Relaxed structures: P6/mmm HfB2(11-20) on Pnma HfSi(210)

3 cells of HfB2(11-20) on 1 of HfSi(210), with [1-100] along [001]; the film is strained by −2.4% and −3.8% in the plane and +0.7% along its normal. The learned potential PET-MAD placed the film on the substrate, for up to three pairs of terminations. DFT then relaxed up to 6 Å on each side of the interface, with the rest of the substrate held and the rest of the film rigid, and the same atoms of each slab alone.

The interface (48 B, 44 Hf and 20 Si atoms), relaxed in r2SCAN+rVV10:
112
Lattice="5.2181 0 0 0 10.1757 0 0 0 38.4" pbc="T T F"
Si 0.746 1.975 7.221
Si 1.861 7.062 7.221
Hf 1.977 4.423 7.638
Hf 0.631 9.511 7.635
Si 4.539 3.779 7.965
Si 3.287 8.866 7.963
Hf 3.273 1.397 8.101
Hf 4.551 6.487 8.101
Si 0.672 4.719 9.899
Si 1.933 9.806 9.898
Hf 0.642 2.029 10.023
Hf 1.966 7.115 10.024
Hf 3.24 4.082 10.541
Hf 4.585 9.172 10.538
Si 3.332 1.397 10.74
Si 4.494 6.486 10.741
Si 1.883 2.333 12.412
Si 0.726 7.421 12.412
Hf 0.654 4.73 12.573
Hf 1.955 9.818 12.573
Hf 4.564 1.721 13.083
Hf 3.263 6.809 13.083
Si 3.335 4.119 13.244
Si 4.492 9.207 13.244
Si 1.891 5.09 14.931
Si 0.732 10.16 14.948
Hf 1.973 2.385 15.072
Hf 0.647 7.489 15.137
Hf 4.574 4.464 15.58
Si 3.276 6.87 15.724
Hf 3.253 9.557 15.73
Si 4.485 1.758 15.788
Si 0.772 2.723 17.392
Hf 0.675 0.069 17.594
Hf 2.067 5.039 17.607
Si 1.82 7.714 17.929
Hf 4.484 7.19 17.987
Hf 3.305 2.163 18.261
Si 4.669 4.533 18.286
Si 3.329 9.604 18.557
B 2.469 0.605 20.084
B 4.252 0.623 20.071
Hf 0.746 2.345 20.069
B 2.49 4.025 20.116
B 4.187 3.982 20.188
Hf 0.759 5.721 20.23
B 2.574 7.365 20.162
Hf 0.758 9.001 20.195
B 4.261 7.358 20.312
Hf 3.357 2.28 21.645
B 1.614 0.594 21.668
B 5.108 0.593 21.665
B 1.614 3.976 21.699
B 5.106 3.975 21.713
Hf 3.363 5.661 21.72
B 1.642 7.375 21.741
Hf 3.37 9.088 21.698
B 5.118 7.371 21.784
B 2.498 0.596 23.279
B 4.236 0.598 23.276
Hf 0.758 2.281 23.286
B 2.495 3.967 23.292
B 4.234 3.965 23.293
Hf 0.761 5.671 23.32
B 2.505 7.375 23.311
B 4.242 7.377 23.331
Hf 0.762 9.079 23.303
B 1.629 0.594 24.87
B 5.108 0.592 24.868
Hf 3.367 2.282 24.872
B 1.628 3.971 24.877
B 5.107 3.971 24.877
Hf 3.368 5.674 24.887
B 1.631 7.374 24.886
B 5.109 7.375 24.892
Hf 3.37 9.073 24.883
B 2.5 0.588 26.46
B 4.237 0.588 26.46
Hf 0.76 2.284 26.46
B 2.5 3.979 26.46
B 4.237 3.98 26.46
Hf 0.76 5.676 26.46
B 2.5 7.371 26.46
B 4.237 7.372 26.46
Hf 0.76 9.068 26.46
B 1.63 0.587 28.024
B 5.107 0.587 28.026
Hf 3.369 2.284 28.047
B 1.63 3.978 28.024
B 5.107 3.979 28.026
Hf 3.369 5.676 28.047
B 1.63 7.37 28.024
B 5.107 7.371 28.026
Hf 3.369 9.068 28.047
B 2.5 0.586 29.613
B 4.236 0.587 29.612
Hf 0.76 2.284 29.617
B 2.5 3.978 29.613
B 4.236 3.979 29.612
Hf 0.76 5.676 29.617
B 2.5 7.37 29.613
B 4.236 7.371 29.612
Hf 0.76 9.068 29.617
B 1.607 0.588 31.146
B 5.13 0.586 31.15
B 1.607 3.98 31.146
B 5.13 3.978 31.15
B 1.607 7.372 31.146
B 5.13 7.37 31.15
Hf 3.369 2.282 31.249
Hf 3.369 5.674 31.249
Hf 3.369 9.066 31.249

The strained slab of P6/mmm HfB2(11-20) alone (48 B and 24 Hf atoms), relaxed in r2SCAN+rVV10:
72
Lattice="5.2181 0 0 0 10.1757 0 0 0 25.6" pbc="T T F"
Hf 0.772 2.247 7.156
Hf 0.772 5.638 7.156
Hf 0.772 9.03 7.156
B 2.537 0.55 7.308
B 4.226 0.55 7.308
B 2.537 3.942 7.308
B 4.226 3.942 7.308
B 2.537 7.334 7.308
B 4.226 7.334 7.308
B 1.635 0.55 8.817
B 5.128 0.55 8.817
Hf 3.381 2.246 8.822
B 1.635 3.942 8.817
B 5.128 3.942 8.817
Hf 3.381 5.638 8.822
B 1.635 7.334 8.817
B 5.128 7.334 8.817
Hf 3.381 9.03 8.822
B 2.509 0.55 10.418
B 4.254 0.55 10.418
Hf 0.772 2.247 10.428
B 2.509 3.942 10.418
B 4.254 3.942 10.418
Hf 0.772 5.638 10.428
B 2.509 7.334 10.418
B 4.254 7.334 10.418
Hf 0.772 9.03 10.428
B 1.643 0.55 12.002
B 5.12 0.55 12.002
Hf 3.381 2.247 12.015
B 1.643 3.942 12.002
B 5.12 3.942 12.002
Hf 3.381 5.638 12.015
B 1.643 7.334 12.002
B 5.12 7.334 12.002
Hf 3.381 9.03 12.015
B 2.512 0.55 13.585
B 4.25 0.551 13.585
Hf 0.773 2.247 13.585
B 2.512 3.942 13.585
B 4.25 3.943 13.585
Hf 0.773 5.638 13.585
B 2.512 7.334 13.585
B 4.25 7.335 13.585
Hf 0.773 9.03 13.585
B 1.643 0.549 15.149
B 1.643 3.941 15.149
B 1.643 7.333 15.149
B 5.12 0.549 15.151
Hf 3.381 2.247 15.172
B 5.12 3.941 15.151
Hf 3.381 5.639 15.172
B 5.12 7.333 15.151
Hf 3.381 9.03 15.172
B 2.513 0.549 16.738
B 4.249 0.55 16.737
Hf 0.772 2.247 16.742
B 2.513 3.941 16.738
B 4.249 3.942 16.737
Hf 0.772 5.638 16.742
B 2.513 7.333 16.738
B 4.249 7.334 16.737
Hf 0.772 9.03 16.742
B 5.143 0.549 18.274
B 1.62 0.551 18.271
B 1.62 3.943 18.271
B 5.143 3.941 18.274
B 1.62 7.335 18.271
B 5.143 7.332 18.274
Hf 3.382 2.245 18.374
Hf 3.382 5.637 18.374
Hf 3.382 9.029 18.374
